Relaxed structures from a DFT study of one V atom on free-standing monolayer 1T-PtSe2 with two Se vacancies, one in each face and as close as they can be

They can include metastable forms and reference structures, such as a clean host or a free molecule. Learned potentials proposed many of the starting structures, and made any amorphous part.

A slab (Pt16Se30V, net moment 1 μB), relaxed in r2SCAN+rVV10:
47
Lattice="14.737 0 0 -7.3685 12.7626 0 0 0 17" pbc="T T F"
Se 4.764 2.769 6.935
Se 0.899 2.563 6.997
Se 12.026 2.588 7.049
Se -0.929 5.829 6.995
Se 2.765 5.841 7.016
Se 0.909 9.03 6.981
Se 2.816 12.247 7.026
Se -4.807 12.267 6.992
Se -0.987 12.252 7.007
Se 8.311 2.675 7.076
Se 6.481 5.899 7.078
Se 10.117 5.914 7.082
Se -2.796 9.06 7.082
Se 4.628 9.075 7.053
Se 8.268 9.182 7.182
Pt 7.667 11.475 8.068
Pt 13.921 1.393 8.334
Pt 2.764 1.645 8.251
Pt 0.904 4.727 8.293
Pt 11.996 4.745 8.336
Pt -0.922 7.957 8.331
Pt 2.755 7.981 8.329
Pt 0.907 11.174 8.298
Pt 6.453 1.619 8.351
Pt 10.187 1.587 8.389
Pt 4.614 4.806 8.359
Pt 8.306 4.806 8.403
Pt 6.448 8.018 8.423
Pt -2.771 11.163 8.397
Pt 4.577 11.161 8.431
Pt -4.609 8.027 8.465
V -5.188 12.156 9.452
Se -0.897 3.637 9.621
Se 2.749 3.684 9.619
Se 0.905 6.884 9.646
Se -0.895 10.099 9.644
Se 8.295 0.518 9.665
Se 12.066 0.503 9.678
Se 6.451 3.731 9.697
Se 10.167 3.718 9.707
Se -2.728 6.858 9.678
Se 4.578 6.934 9.696
Se 2.664 10.078 9.659
Se 6.429 10.201 9.684
Se 4.521 0.546 9.751
Se 8.282 6.933 9.753
Se -4.282 9.96 10.065

A slab (Pt16Se30V, net moment 3 μB), relaxed in r2SCAN+rVV10:
47
Lattice="14.737 0 0 -7.3685 12.7626 0 0 0 17" pbc="T T F"
Se 8.294 8.961 6.999
Se -4.745 12.282 7.049
Se 0.914 2.642 7.109
Se 11.996 2.649 7.149
Se 4.69 2.698 7.096
Se 6.485 5.832 7.136
Se -0.906 5.876 7.093
Se 2.802 5.87 7.108
Se 10.131 5.869 7.145
Se -2.776 9.052 7.111
Se 0.949 9.059 7.089
Se 4.691 9.096 7.139
Se -0.982 12.235 7.135
Se 8.334 2.64 7.155
Se 2.892 12.238 7.168
Pt 6.871 12.056 7.346
Pt 2.722 1.617 8.382
Pt -2.736 4.792 8.435
Pt 0.938 4.802 8.407
Pt -0.902 8.003 8.423
Pt 2.808 8.013 8.42
Pt -2.836 11.173 8.443
Pt 0.946 11.196 8.405
Pt -0.809 1.606 8.495
Pt 6.431 1.587 8.473
Pt 10.22 1.583 8.507
Pt 4.619 4.787 8.457
Pt 8.316 4.767 8.478
Pt -4.6 7.997 8.469
Pt 6.497 7.975 8.45
V -6.19 10.855 8.451
Pt 4.735 11.176 8.526
Se -0.882 3.749 9.744
Se 2.749 3.693 9.731
Se 0.949 6.949 9.739
Se -0.918 10.146 9.722
Se 4.516 0.543 9.756
Se 8.316 0.527 9.775
Se 12.12 0.536 9.826
Se 6.459 3.712 9.792
Se 10.18 3.724 9.8
Se -2.741 6.928 9.753
Se 4.635 6.934 9.762
Se 8.312 6.899 9.796
Se 2.766 10.126 9.755
Se 6.533 10.086 9.859
Se -4.501 10.042 10.001

A slab (Pt16Se30V, net moment 3 μB), relaxed in r2SCAN+rVV10:
47
Lattice="14.737 0 0 -7.3685 12.7626 0 0 0 17" pbc="T T F"
Se 8.322 8.878 6.972
Se -4.54 12.226 6.986
Se -0.902 5.851 7.13
Se -2.724 9.012 7.109
Se 0.97 9.033 7.138
Se 0.882 2.624 7.15
Se 8.318 2.624 7.191
Se 4.642 2.654 7.155
Se 11.982 2.664 7.204
Se 2.802 5.836 7.154
Se 6.453 5.792 7.168
Se 10.12 5.837 7.152
Se 4.665 9.102 7.229
Se -0.919 12.218 7.154
Se 2.91 12.207 7.256
V -5.811 10.74 8.34
Pt 2.705 1.542 8.388
Pt -2.757 11.133 8.45
Pt 6.431 1.565 8.503
Pt 10.195 1.58 8.545
Pt -0.876 1.701 8.544
Pt 4.605 4.747 8.505
Pt -2.756 4.805 8.475
Pt 0.934 4.774 8.451
Pt 8.303 4.755 8.504
Pt -4.574 7.97 8.461
Pt -0.884 7.971 8.456
Pt 2.804 7.976 8.483
Pt 6.501 7.964 8.471
Pt 0.958 11.165 8.468
Pt 4.638 11.113 8.696
Pt 7.162 12.092 8.801
Se 4.527 0.498 9.774
Se 8.303 0.514 9.821
Se 2.725 3.631 9.773
Se 6.456 3.687 9.833
Se 10.159 3.728 9.837
Se -0.908 3.859 9.842
Se -2.73 6.926 9.792
Se 0.943 6.914 9.801
Se 4.644 6.901 9.808
Se 8.329 6.895 9.8
Se -0.894 10.097 9.776
Se 12.059 0.557 9.923
Se 2.694 10.051 9.856
Se -4.372 9.973 10.028
Se 6.519 10.016 9.958

A slab (Pt16Se30V, net moment 3 μB), relaxed in r2SCAN+rVV10:
47
Lattice="14.737 0 0 -7.3685 12.7626 0 0 0 17" pbc="T T F"
Se 0.876 2.546 7.01
Se -0.934 5.802 7.045
Se 0.924 9.007 7.039
Se 8.324 8.966 6.985
Se -4.63 12.175 6.977
Se 8.267 2.624 7.103
Se 11.95 2.612 7.084
Se 4.619 2.653 7.068
Se 2.769 5.808 7.062
Se 6.429 5.82 7.106
Se 10.116 5.843 7.116
Se -2.771 8.991 7.076
Se 4.651 9.078 7.059
Se -0.985 12.181 7.101
Se 2.797 12.203 7.096
Pt 2.724 1.52 8.318
Pt 13.788 1.498 8.328
Pt 0.903 4.703 8.34
Pt 6.411 1.552 8.421
Pt 10.134 1.558 8.427
Pt 11.973 4.739 8.402
Pt 4.584 4.757 8.427
Pt 8.275 4.754 8.424
Pt -0.909 7.929 8.373
Pt 2.788 7.968 8.355
Pt 6.479 7.991 8.382
Pt 10.133 7.954 8.44
Pt -2.816 11.107 8.416
Pt 0.919 11.136 8.376
Pt 4.636 11.184 8.404
V -5.989 10.856 8.534
Pt 0.915 0.198 9.574
Se 6.581 10.232 9.63
Se 4.521 0.487 9.717
Se 8.276 0.484 9.733
Se 12.032 0.488 9.7
Se 2.711 3.623 9.684
Se -0.906 3.677 9.687
Se 6.432 3.68 9.744
Se 10.129 3.688 9.749
Se -2.739 6.871 9.729
Se 0.93 6.862 9.688
Se 4.621 6.932 9.707
Se 8.276 6.893 9.746
Se 2.707 10.039 9.721
Se -0.918 10.052 9.707
Se -4.421 9.957 10.023

A slab (Pt16Se30V, net moment 1 μB), relaxed in r2SCAN+rVV10:
47
Lattice="14.737 0 0 -7.3685 12.7626 0 0 0 17" pbc="T T F"
Se 11.886 2.534 7.029
Se 0.955 2.672 6.99
Se -4.679 12.241 7.011
Se 4.705 2.729 7.058
Se 8.287 2.668 7.145
Se -0.935 5.798 7.084
Se 2.788 5.86 7.073
Se -2.804 9.018 7.083
Se 0.881 9.022 7.111
Se -0.956 12.233 7.096
Se 10.142 5.843 7.154
Se 6.477 5.927 7.155
Se 4.603 9.135 7.196
Se 8.259 9.167 7.191
Se 2.713 12.185 7.154
V 13.075 0.599 8.04
Pt 2.806 1.602 8.238
Pt 6.43 1.597 8.443
Pt 12.001 4.679 8.419
Pt 0.934 4.767 8.375
Pt 4.622 4.808 8.429
Pt -0.963 7.938 8.411
Pt 2.736 7.97 8.435
Pt -2.838 11.165 8.371
Pt -6.523 11.409 8.421
Pt 10.07 1.551 8.485
Pt 8.293 4.806 8.473
Pt 10.107 8 8.454
Pt 6.453 8.078 8.507
Pt 0.854 11.133 8.457
Pt 4.51 11.169 8.578
Pt 0.216 1.498 9.034
Se 4.51 0.53 9.681
Se 2.772 3.67 9.691
Se -2.778 6.841 9.726
Se 0.886 6.864 9.728
Se -1.019 10.066 9.744
Se -4.639 10.155 9.738
Se 8.221 0.499 9.797
Se -0.83 3.641 9.786
Se 6.442 3.734 9.779
Se 10.137 3.692 9.775
Se 4.596 6.941 9.771
Se 8.282 6.948 9.804
Se 6.47 10.287 9.784
Se 2.537 9.977 9.886
Se 11.766 0.443 10.01

A slab (Pt16Se30V, net moment 3 μB), relaxed in r2SCAN+rVV10:
47
Lattice="14.737 0 0 -7.3685 12.7626 0 0 0 17" pbc="T T F"
Se 11.664 2.848 6.717
Se 7.961 2.836 6.963
Se -0.925 5.849 7.09
Se 10.058 5.938 7.134
Se -2.802 9.042 7.128
Se 0.937 9.054 7.138
Se 3.024 12.149 7.13
Se -0.933 12.253 7.128
Se 0.903 2.552 7.176
Se 4.588 2.7 7.158
Se 2.734 5.858 7.176
Se 6.376 5.929 7.174
Se 8.24 9.069 7.228
Se -4.732 12.239 7.161
Se 4.634 9.119 7.291
V 12.295 0.88 8.021
Pt 9.976 1.685 8.174
Pt 11.936 4.755 8.327
Pt 2.754 1.58 8.424
Pt 0.875 4.737 8.437
Pt 8.224 4.83 8.448
Pt -0.931 7.979 8.432
Pt -2.815 11.177 8.435
Pt 0.961 11.202 8.437
Pt 6.385 1.616 8.472
Pt 4.557 4.79 8.507
Pt 2.748 7.988 8.511
Pt 10.108 8.015 8.515
Pt 8.193 11.303 8.546
Pt 6.453 8.009 8.594
Pt 4.784 11.115 8.747
Pt -0.197 1.221 8.911
Se 10.082 3.675 9.626
Se 8.35 0.61 9.678
Se -0.961 3.55 9.651
Se -2.747 6.847 9.746
Se -0.892 10.136 9.725
Se 4.54 0.509 9.803
Se 2.698 3.669 9.801
Se 6.414 3.738 9.808
Se 0.873 6.881 9.774
Se -4.65 10.188 9.783
Se 4.573 6.911 9.86
Se 8.303 6.909 9.864
Se 2.662 10.077 9.883
Se 6.583 10.084 9.986
Se 12.661 0.286 10.283

A slab (Pt16Se30V, net moment 3 μB), relaxed in r2SCAN+rVV10:
47
Lattice="14.737 0 0 -7.3685 12.7626 0 0 0 17" pbc="T T F"
Se 0.907 2.625 7.102
Se -0.927 5.847 7.128
Se 2.785 5.839 7.125
Se -2.771 9.04 7.129
Se 0.926 9.045 7.139
Se -4.644 12.24 7.102
Se -0.922 12.259 7.125
Se 11.982 2.649 7.18
Se 4.628 2.675 7.166
Se 8.302 2.668 7.197
Se 10.107 5.838 7.154
Se 6.46 5.859 7.197
Se 4.633 9.079 7.177
Se 8.283 9.056 7.181
Se 2.809 12.239 7.177
V 6.422 12.218 7.407
Pt -0.868 1.577 8.443
Pt 2.729 1.578 8.393
Pt 0.919 4.776 8.434
Pt -6.439 11.227 8.444
Pt -2.775 11.175 8.434
Pt 6.428 1.596 8.499
Pt 10.166 1.598 8.518
Pt -2.752 4.78 8.477
Pt 4.594 4.773 8.499
Pt 8.291 4.79 8.526
Pt -4.607 7.993 8.478
Pt -0.923 7.978 8.458
Pt 2.761 7.976 8.466
Pt 6.464 8.009 8.518
Pt 0.917 11.17 8.466
Pt 4.602 11.168 8.545
Se 4.531 0.525 9.771
Se 8.291 0.53 9.805
Se 12.068 0.537 9.821
Se 2.718 3.665 9.771
Se 6.438 3.719 9.848
Se 10.151 3.728 9.837
Se -2.764 6.915 9.777
Se 0.921 6.899 9.765
Se 4.602 6.919 9.805
Se 8.302 6.931 9.837
Se -0.935 10.115 9.765
Se 6.497 10.186 9.821
Se -0.892 3.833 9.864
Se 2.609 10.017 9.898
Se -4.496 10.077 9.864

A slab (Pt16Se30V, net moment 3 μB), relaxed in r2SCAN+rVV10:
47
Lattice="14.737 0 0 -7.3685 12.7626 0 0 0 17" pbc="T T F"
Se 11.841 2.707 7.136
Se 4.736 2.766 7.102
Se 8.237 8.948 7.136
Se 0.849 2.597 7.179
Se 8.28 2.669 7.236
Se -0.957 5.853 7.164
Se 2.743 5.864 7.196
Se 6.424 5.884 7.236
Se 10.109 5.868 7.224
Se -2.806 9.054 7.164
Se 0.907 9.064 7.153
Se 4.627 9.118 7.229
Se -4.723 12.247 7.179
Se -0.946 12.254 7.196
Se 2.814 12.258 7.229
Pt 2.743 1.615 8.456
Pt 6.427 1.613 8.534
Pt 0.881 4.774 8.482
Pt 4.584 4.807 8.534
Pt 8.268 4.805 8.543
Pt 11.951 4.79 8.523
Pt -0.946 7.993 8.476
Pt 2.751 8.01 8.502
Pt 10.097 8.003 8.523
Pt -2.821 11.186 8.483
Pt 0.917 11.187 8.502
Pt 10.12 1.609 8.566
Pt 13.783 1.558 8.556
Pt 6.426 8.007 8.566
Pt 4.616 11.205 8.606
Pt 8.213 11.205 8.555
V 0.922 0.564 9.593
Se 4.536 0.543 9.824
Se -0.938 3.727 9.82
Se 2.712 3.704 9.824
Se -2.762 6.945 9.847
Se 0.886 6.923 9.803
Se -4.637 10.134 9.82
Se -0.957 10.115 9.803
Se 2.717 10.109 9.835
Se 8.267 0.524 9.875
Se 11.989 0.544 9.898
Se 6.419 3.738 9.862
Se 10.115 3.743 9.872
Se 4.56 6.944 9.875
Se 8.272 6.937 9.872
Se 6.437 10.158 9.897

A slab (Pt16Se30V, net moment 3 μB), relaxed in r2SCAN+rVV10:
47
Lattice="14.737 0 0 -7.3685 12.7626 0 0 0 17" pbc="T T F"
Se 0.847 2.74 7.044
Se 11.744 2.781 6.973
Se 4.676 2.706 7.143
Se -4.692 12.201 7.076
Se 8.266 2.659 7.224
Se 6.428 5.843 7.198
Se 10.101 5.83 7.208
Se -0.957 5.862 7.2
Se 2.728 5.857 7.191
Se 8.278 8.897 7.157
Se -2.79 9.03 7.162
Se 0.915 9.071 7.167
Se 4.646 9.128 7.229
Se -0.934 12.243 7.179
Se 2.844 12.257 7.229
Pt 0.208 0.665 8.204
Pt 2.731 1.646 8.304
Pt 6.412 1.592 8.532
Pt 0.87 4.794 8.529
Pt 4.568 4.782 8.516
Pt 8.256 4.785 8.544
Pt 11.945 4.786 8.538
Pt -0.933 8.003 8.496
Pt 2.766 8.011 8.494
Pt 6.437 7.982 8.549
Pt 10.127 7.951 8.525
Pt 8.244 11.054 8.457
Pt -2.827 11.177 8.454
Pt 0.938 11.192 8.498
Pt 10.128 1.622 8.551
Pt 4.666 11.215 8.616
V 13.18 2.015 8.664
Se 4.46 0.551 9.743
Se 8.289 0.539 9.846
Se 2.707 3.656 9.771
Se -2.749 6.92 9.847
Se 4.568 6.921 9.846
Se 0.918 6.967 9.832
Se -4.613 10.093 9.795
Se -0.949 10.134 9.809
Se 2.727 10.102 9.846
Se 6.4 3.725 9.861
Se 10.096 3.745 9.891
Se 8.273 6.905 9.869
Se 6.489 10.13 9.853
Se 11.908 0.529 10.018
Se -0.95 3.879 10.027

A slab (Pt16Se30V, net moment 1 μB), relaxed in r2SCAN+rVV10:
47
Lattice="14.737 0 0 -7.3685 12.7626 0 0 0 17" pbc="T T F"
Se 11.679 2.847 6.717
Se 7.976 2.835 6.961
Se -0.91 5.849 7.089
Se 10.073 5.937 7.132
Se -2.787 9.042 7.126
Se 0.952 9.054 7.137
Se 3.039 12.148 7.13
Se -0.918 12.252 7.128
Se 0.918 2.551 7.177
Se 4.604 2.7 7.156
Se 2.749 5.857 7.174
Se 6.391 5.928 7.171
Se 8.254 9.07 7.227
Se -4.721 12.239 7.163
Se 4.648 9.118 7.29
V 12.31 0.879 8.021
Pt 9.992 1.684 8.175
Pt 11.951 4.754 8.326
Pt 2.769 1.581 8.424
Pt 0.89 4.737 8.436
Pt 8.238 4.83 8.445
Pt -0.916 7.979 8.431
Pt -2.801 11.177 8.434
Pt 0.976 11.202 8.437
Pt 6.401 1.615 8.472
Pt 4.572 4.79 8.505
Pt -4.615 8.014 8.513
Pt 2.763 7.988 8.51
Pt 8.205 11.302 8.548
Pt 6.467 8.008 8.592
Pt 4.8 11.114 8.747
Pt -0.18 1.217 8.912
Se 10.097 3.675 9.624
Se 8.365 0.609 9.678
Se -0.946 3.55 9.65
Se -2.733 6.846 9.744
Se -0.878 10.136 9.723
Se 4.556 0.508 9.802
Se 2.713 3.67 9.8
Se 6.429 3.738 9.806
Se 0.888 6.881 9.773
Se -4.637 10.186 9.781
Se 4.588 6.909 9.858
Se 8.318 6.908 9.861
Se 2.677 10.077 9.883
Se 6.596 10.08 9.987
Se 12.679 0.283 10.283

A slab (Pt16Se30V, net moment 3 μB), relaxed in r2SCAN+rVV10:
47
Lattice="14.737 0 0 -7.3685 12.7626 0 0 0 17" pbc="T T F"
Se 0.858 2.524 7.049
Se 11.868 2.712 7.001
Se 4.642 2.722 7.098
Se 8.253 2.71 7.139
Se -0.957 5.842 7.114
Se 2.697 5.805 7.136
Se 10.108 5.849 7.148
Se -2.773 9.049 7.096
Se 0.911 9.064 7.092
Se -4.663 12.243 7.111
Se -0.925 12.264 7.111
Se 2.813 12.287 7.141
Se 6.414 5.906 7.157
Se 8.253 9.071 7.15
Se 4.634 9.156 7.169
Pt 6.466 12.688 7.341
Pt 2.722 1.558 8.384
V -1.1 1.978 8.448
Pt 0.849 4.729 8.445
Pt -0.929 7.989 8.426
Pt 2.76 7.993 8.407
Pt 10.11 8.006 8.439
Pt -2.781 11.183 8.41
Pt 0.935 11.197 8.423
Pt 6.415 1.617 8.459
Pt 10.116 1.649 8.453
Pt 4.55 4.785 8.476
Pt 8.246 4.828 8.481
Pt 11.954 4.79 8.473
Pt 6.44 8.068 8.508
Pt -6.423 11.268 8.494
Pt 4.637 11.285 8.527
Se 4.533 0.544 9.734
Se 0.918 6.903 9.725
Se -4.604 10.135 9.746
Se -0.916 10.119 9.742
Se 8.283 0.556 9.765
Se 2.688 3.649 9.758
Se 6.404 3.748 9.794
Se 10.09 3.758 9.799
Se -2.779 6.934 9.756
Se 4.575 6.948 9.777
Se 8.274 6.964 9.803
Se 2.745 10.105 9.756
Se 6.484 10.238 9.827
Se 11.964 0.625 9.858
Se -0.962 3.846 9.999
